Relaxed structures: Fm-3m PbTe(110) on C2/c Y2SiO5(20-1)

4 cells of PbTe(110) on 2 of Y2SiO5(20-1), with [001] along [010]; the film is strained by +3.0% and −2.9% in the plane and +0.5% along its normal. The learned potential PET-MAD placed the film on the substrate, for up to three pairs of terminations. DFT then relaxed up to 6 Å on each side of the interface, with the rest of the substrate held and the rest of the film rigid, and the same atoms of each slab alone.

The interface (120 O, 40 Pb, 24 Si, 40 Te and 48 Y atoms), relaxed in r2SCAN+rVV10:
272
Lattice="6.704 0 0 0 17.875 0 0 0 57.6" pbc="T T F"
O 3.131 0.918 7.088
O 6.483 9.856 7.088
O 0.349 5.807 7.64
O 3.701 14.744 7.64
Y 4.958 5.235 8.027
O 4.934 7.508 8.045
Y 1.606 14.172 8.027
O 1.582 16.445 8.045
O 3.585 3.387 8.122
O 0.233 12.325 8.122
Si 2.755 1.951 8.24
Y 0.362 7.988 8.216
Si 6.107 10.889 8.24
Y 3.714 16.925 8.216
O 2.525 8.719 8.464
O 5.877 17.656 8.464
O 1.224 2.347 8.713
O 4.576 11.284 8.713
Si 3.66 7.705 9.036
Si 0.308 16.643 9.036
Y 5.622 1.935 9.107
O 3.182 6.132 9.059
Y 2.27 10.873 9.107
O 6.534 15.07 9.059
Y 1.448 4.76 9.195
Y 4.8 13.697 9.195
O 3.427 1.187 9.571
O 5.942 4.146 9.576
O 0.075 10.125 9.571
O 2.59 13.084 9.576
O 0.807 6.858 10.193
O 4.159 15.795 10.193
O 4.192 8.215 10.479
O 0.84 17.152 10.479
O 6.092 1.834 11.141
O 2.74 10.772 11.141
Y 1.714 1.258 11.285
Y 5.066 10.195 11.285
O 1.453 3.858 11.466
O 4.805 12.796 11.466
Si 0.591 7.222 11.746
Si 3.943 16.159 11.746
Y 5.89 4.036 11.812
Y 2.538 12.974 11.812
O 3.839 4.965 11.913
O 0.487 13.903 11.913
O 6.633 8.68 12.022
O 3.281 17.618 12.022
O 3.361 2.421 12.369
O 6.266 6.15 12.399
O 0.009 11.358 12.369
O 2.914 15.087 12.399
Si 2.741 3.924 12.502
Y 4.201 7.116 12.487
Si 6.093 12.862 12.502
Y 0.849 16.053 12.487
O 1.938 7.293 12.697
O 5.29 16.231 12.697
Y 5.062 0.92 12.889
Y 1.71 9.857 12.889
O 0.649 0.375 13.098
O 4.001 9.313 13.098
O 5.722 2.968 13.762
O 2.37 11.906 13.762
O 2.37 4.363 14.01
O 5.722 13.301 14.01
O 4.001 6.956 14.675
O 0.649 15.894 14.675
Y 1.71 6.412 14.883
Y 5.062 15.349 14.883
O 5.29 0.038 15.075
O 1.938 8.976 15.075
Y 0.849 0.216 15.285
Si 6.093 3.407 15.27
Y 4.201 9.153 15.285
Si 2.741 12.345 15.27
O 2.914 1.182 15.373
O 0.009 4.911 15.403
O 6.266 10.119 15.373
O 3.361 13.848 15.403
O 0.438 2.356 15.938
O 6.695 7.564 15.908
O 3.79 11.293 15.938
O 3.344 16.502 15.908
Si 3.963 0.131 16.041
Y 2.503 3.322 16.027
Si 0.611 9.068 16.041
Y 5.855 12.259 16.027
O 4.766 3.5 16.237
O 1.414 12.437 16.237
Y 4.994 6.064 16.429
Y 1.642 15.001 16.429
O 2.703 5.519 16.637
O 6.055 14.457 16.637
O 4.334 8.112 17.302
O 0.982 17.049 17.302
O 4.334 0.57 17.549
O 0.982 9.507 17.549
O 2.703 3.162 18.214
O 6.055 12.1 18.214
Y 4.994 2.618 18.422
Y 1.642 11.555 18.422
O 4.766 5.182 18.614
O 1.414 14.119 18.614
Y 2.503 5.36 18.824
Si 3.963 8.551 18.809
Y 5.855 14.297 18.824
Si 0.611 17.488 18.809
O 6.695 1.117 18.943
O 0.438 6.325 18.912
O 3.344 10.054 18.943
O 3.79 15.263 18.912
O 0.009 3.771 19.447
O 3.361 12.708 19.447
O 2.914 7.5 19.478
O 6.266 16.437 19.478
Si 6.093 5.274 19.581
Y 0.849 8.466 19.566
Si 2.741 14.212 19.581
Y 4.201 17.403 19.566
O 5.29 8.643 19.776
O 1.938 17.581 19.776
Y 1.71 2.27 19.968
Y 5.062 11.207 19.968
O 4.001 1.725 20.176
O 0.649 10.663 20.176
O 2.37 4.318 20.841
O 5.722 13.255 20.841
O 5.722 5.713 21.088
O 2.37 14.651 21.088
O 0.649 8.306 21.753
O 4.001 17.244 21.753
Y 5.062 7.761 21.961
Y 1.71 16.699 21.961
O 1.938 1.388 22.153
O 5.29 10.326 22.153
Si 2.749 4.766 22.344
Si 6.076 13.694 22.349
Y 4.197 1.577 22.366
Y 0.846 10.504 22.358
O 6.27 2.52 22.485
O 3.364 6.27 22.473
O 2.913 11.478 22.484
O 0.018 15.183 22.497
O 3.805 3.723 23.013
O 3.36 8.907 22.978
O 0.012 17.834 23.005
Si 0.625 1.468 23.14
Y 5.88 4.673 23.116
Si 3.964 10.411 23.128
O 0.401 12.64 23.052
Y 2.468 13.623 23.111
O 1.426 4.86 23.309
O 4.732 13.8 23.285
Y 1.646 7.414 23.513
Y 4.99 16.356 23.51
O 2.667 15.815 23.748
O 6.048 6.879 23.754
O 4.337 0.511 24.347
O 1.046 9.478 24.326
O 1.024 1.891 24.638
O 4.343 10.846 24.639
O 6.107 4.551 25.303
O 2.705 13.475 25.314
Y 5.024 12.922 25.444
Y 1.738 3.982 25.521
O 1.498 6.522 25.706
O 4.773 15.439 25.657
Si 3.991 0.984 25.854
Y 5.855 6.708 25.927
Si 0.711 9.881 25.852
Y 2.471 15.684 25.913
O 3.412 2.504 25.956
O 6.651 11.331 26.017
O 3.852 7.787 26.139
O 0.411 16.597 26.225
O 6.355 8.798 26.419
O 0.027 14.014 26.463
O 2.908 17.816 26.486
O 3.546 5.215 26.557
Y 0.848 0.937 26.696
Si 2.797 6.679 26.715
Y 4.396 9.941 26.679
O 2.093 10.145 26.69
Si 6.036 15.488 26.734
O 5.335 1.13 26.768
Y 1.755 12.431 26.938
Y 5.255 3.478 26.959
O 0.692 3.039 27.126
O 4.044 12.086 27.293
O 2.367 7.01 28.23
O 5.431 15.639 28.216
Te 2.055 14.603 29.035
Te 5.894 5.48 29.199
Pb 4.439 17.493 29.225
Pb 4.712 13.345 29.282
Pb 2.521 9.053 29.387
Te 6.324 9.748 29.627
Pb 2.835 5.073 29.678
Te 0.58 0.617 29.788
Te 2.823 7.274 31.797
Pb 6.315 7.373 31.763
Te 3.417 11.682 31.825
Pb 0.904 16.219 31.78
Te 3.573 2.797 31.898
Pb 6.671 2.826 31.882
Pb 0.309 11.733 31.991
Te 4.012 16.249 32.008
Te 0.19 0.611 34.183
Pb 3.542 0.611 34.183
Te 0.19 5.08 34.183
Pb 3.542 5.08 34.183
Te 0.19 9.549 34.183
Pb 3.542 9.549 34.183
Te 0.19 14.017 34.183
Pb 3.542 14.017 34.183
Pb 0.19 2.845 36.496
Te 3.542 2.845 36.496
Pb 0.19 7.314 36.496
Te 3.542 7.314 36.496
Pb 0.19 11.783 36.496
Te 3.542 11.783 36.496
Pb 0.19 16.252 36.496
Te 3.542 16.252 36.496
Te 0.19 0.611 38.809
Pb 3.542 0.611 38.809
Te 0.19 5.08 38.809
Pb 3.542 5.08 38.809
Te 0.19 9.549 38.809
Pb 3.542 9.549 38.809
Te 0.19 14.017 38.809
Pb 3.542 14.017 38.809
Pb 0.19 2.845 41.121
Te 3.542 2.845 41.121
Pb 0.19 7.314 41.121
Te 3.542 7.314 41.121
Pb 0.19 11.783 41.121
Te 3.542 11.783 41.121
Pb 0.19 16.252 41.121
Te 3.542 16.252 41.121
Te 0.19 0.611 43.434
Pb 3.542 0.611 43.434
Te 0.19 5.08 43.434
Pb 3.542 5.08 43.434
Te 0.19 9.549 43.434
Pb 3.542 9.549 43.434
Te 0.19 14.017 43.434
Pb 3.542 14.017 43.434
Pb 0.19 2.845 45.747
Te 3.542 2.845 45.747
Pb 0.19 7.314 45.747
Te 3.542 7.314 45.747
Pb 0.19 11.783 45.747
Te 3.542 11.783 45.747
Pb 0.19 16.252 45.747
Te 3.542 16.252 45.747
Te 0.099 0.609 48.265
Pb 3.494 0.611 48.331
Te 0.099 5.078 48.265
Pb 3.494 5.08 48.331
Te 0.099 9.547 48.265
Pb 3.494 9.549 48.331
Te 0.099 14.016 48.265
Pb 3.494 14.017 48.331
Pb 0.374 2.845 50.352
Pb 0.374 7.314 50.352
Pb 0.374 11.783 50.352
Pb 0.374 16.251 50.352
Te 3.395 2.845 50.474
Te 3.395 7.313 50.474
Te 3.395 11.782 50.474
Te 3.395 16.251 50.474

The strained slab of Fm-3m PbTe(110) alone (40 Pb and 40 Te atoms), relaxed in r2SCAN+rVV10:
80
Lattice="6.704 0 0 0 17.875 0 0 0 34.56" pbc="T T F"
Te 0.056 0.596 6.789
Te 0.056 5.064 6.789
Te 0.056 9.533 6.789
Te 0.056 14.002 6.789
Pb 3.767 0.595 6.964
Pb 3.767 5.064 6.964
Pb 3.767 9.533 6.964
Pb 3.767 14.002 6.964
Pb 0.162 2.83 8.937
Pb 0.162 7.299 8.937
Pb 0.162 11.768 8.937
Pb 0.162 16.236 8.937
Te 3.447 2.829 9.043
Te 3.448 7.298 9.043
Te 3.448 11.767 9.043
Te 3.448 16.236 9.043
Te 0.18 0.596 11.499
Pb 3.532 0.596 11.499
Te 0.18 5.065 11.499
Pb 3.532 5.065 11.499
Te 0.18 9.534 11.499
Pb 3.532 9.534 11.499
Te 0.18 14.002 11.499
Pb 3.532 14.002 11.499
Pb 0.18 2.83 13.812
Te 3.532 2.83 13.812
Pb 0.18 7.299 13.812
Te 3.532 7.299 13.812
Pb 0.18 11.768 13.812
Te 3.532 11.768 13.812
Pb 0.18 16.237 13.812
Te 3.532 16.237 13.812
Te 0.18 0.596 16.125
Pb 3.532 0.596 16.125
Te 0.18 5.065 16.125
Pb 3.532 5.065 16.125
Te 0.18 9.534 16.125
Pb 3.532 9.534 16.125
Te 0.18 14.002 16.125
Pb 3.532 14.002 16.125
Pb 0.18 2.83 18.438
Te 3.532 2.83 18.438
Pb 0.18 7.299 18.438
Te 3.532 7.299 18.438
Pb 0.18 11.768 18.438
Te 3.532 11.768 18.438
Pb 0.18 16.237 18.438
Te 3.532 16.237 18.438
Te 0.18 0.596 20.751
Pb 3.532 0.596 20.751
Te 0.18 5.065 20.751
Pb 3.532 5.065 20.751
Te 0.18 9.534 20.751
Pb 3.532 9.534 20.751
Te 0.18 14.002 20.751
Pb 3.532 14.002 20.751
Pb 0.18 2.83 23.064
Te 3.532 2.83 23.064
Pb 0.18 7.299 23.064
Te 3.532 7.299 23.064
Pb 0.18 11.768 23.064
Te 3.532 11.768 23.064
Pb 0.18 16.237 23.064
Te 3.532 16.237 23.064
Te 0.089 0.595 25.581
Pb 3.485 0.596 25.648
Te 0.089 5.063 25.581
Pb 3.485 5.065 25.648
Te 0.089 9.532 25.581
Pb 3.485 9.534 25.648
Te 0.089 14.001 25.581
Pb 3.485 14.002 25.648
Pb 0.365 2.83 27.669
Pb 0.365 7.299 27.669
Pb 0.365 11.768 27.669
Pb 0.365 16.236 27.669
Te 3.385 2.83 27.791
Te 3.385 7.298 27.791
Te 3.385 11.767 27.791
Te 3.385 16.236 27.791
